Relaxed structures from a DFT study of a free-standing (110) film of 7 cation layers cut from zinc blende (F-43m) GaN; indexed on a 4.5 × 4.5 × 4.5 Å cell, bare

They can include metastable forms, forms that only their symmetry keeps from distorting, and reference structures, such as a clean host or a free molecule. Many lattices were held, and may come from another functional. Learned potentials proposed many of the starting structures, and made any amorphous part.

A film (7 Ga and 7 N atoms), relaxed in r2SCAN+rVV10:
14
Lattice="3.1827 0 0 0 4.501 0 0 0 23.6" pbc="T T F"
N 1.604 3.374 7.002
Ga 0.013 4.279 7.231
N 0.012 1.13 8.61
Ga 1.603 2.234 8.573
N 1.603 3.362 10.205
Ga 0.012 4.487 10.222
N 0.012 1.12 11.8
Ga 1.603 2.247 11.8
N 1.603 3.361 13.395
Ga 0.011 4.487 13.377
N 0.011 1.129 14.99
Ga 1.602 2.232 15.028
Ga 0.011 4.277 16.369
N 1.603 3.372 16.598
